Relaxed structures: P42/mnm MnF2(100) on R-3c Al2O3(01-12)

3 cells of MnF2(100) on 2 of Al2O3(01-12), with [010] along [2-1-10]; the film is strained by +3.6% and −1.8% in the plane and −1.0% along its normal. The learned potential PET-MAD placed the film on the substrate, for up to three pairs of terminations. DFT then relaxed up to 6 Å on each side of the interface, with the rest of the substrate held and the rest of the film rigid, and the same atoms of each slab alone.

The strained slab of P42/mnm MnF2(100) alone (48 F and 24 Mn atoms), relaxed in r2SCAN+rVV10:
72
Lattice="4.7491 0 0 0 10.229 0 0 0 32" pbc="T T F"
F 1.661 1.595 6.719
F 1.662 5.005 6.718
F 1.661 8.415 6.72
Mn 2.356 3.3 7.587
Mn 2.356 6.71 7.587
Mn 2.356 10.12 7.587
F 3.399 1.596 8.509
F 3.399 5.006 8.509
F 3.399 8.416 8.508
F 0.991 3.301 9.109
F 0.989 6.71 9.107
F 0.99 10.121 9.109
Mn 0.056 1.597 10.02
Mn 0.057 5.006 10.02
Mn 0.057 8.416 10.019
F 3.89 6.711 10.949
F 3.89 10.12 10.949
F 3.891 3.301 10.951
F 1.521 1.596 11.479
F 1.522 5.006 11.478
F 1.523 8.415 11.477
Mn 2.445 3.301 12.411
Mn 2.445 6.71 12.411
Mn 2.445 10.12 12.411
F 3.376 1.596 13.349
F 3.376 5.006 13.349
F 3.376 8.415 13.349
F 1.002 3.301 13.865
F 1.002 6.71 13.865
F 1.002 10.12 13.865
Mn 0.071 1.596 14.803
Mn 0.071 5.006 14.803
Mn 0.071 8.415 14.803
F 3.889 3.301 15.742
F 3.889 6.71 15.742
F 3.889 10.12 15.742
F 1.514 1.596 16.258
F 1.514 5.006 16.258
F 1.514 8.415 16.258
Mn 2.445 3.301 17.197
Mn 2.445 6.71 17.197
Mn 2.445 10.12 17.197
F 3.376 1.596 18.135
F 3.376 5.006 18.135
F 3.376 8.415 18.135
F 1.002 3.301 18.651
F 1.002 6.71 18.651
F 1.002 10.12 18.651
Mn 0.071 1.596 19.589
Mn 0.071 5.006 19.589
Mn 0.071 8.415 19.589
F 3.889 3.301 20.528
F 3.889 6.71 20.528
F 3.889 10.12 20.528
F 1.514 1.596 21.044
F 1.514 5.006 21.044
F 1.514 8.415 21.044
Mn 2.445 3.301 21.982
Mn 2.445 6.71 21.982
Mn 2.445 10.12 21.982
F 3.376 1.596 22.921
F 3.376 5.006 22.921
F 3.376 8.415 22.921
F 1.002 3.301 23.437
F 1.002 6.71 23.437
F 1.002 10.12 23.437
Mn 0.071 1.596 24.375
Mn 0.071 5.006 24.375
Mn 0.071 8.415 24.375
F 3.889 3.301 25.314
F 3.889 6.71 25.314
F 3.889 10.12 25.314
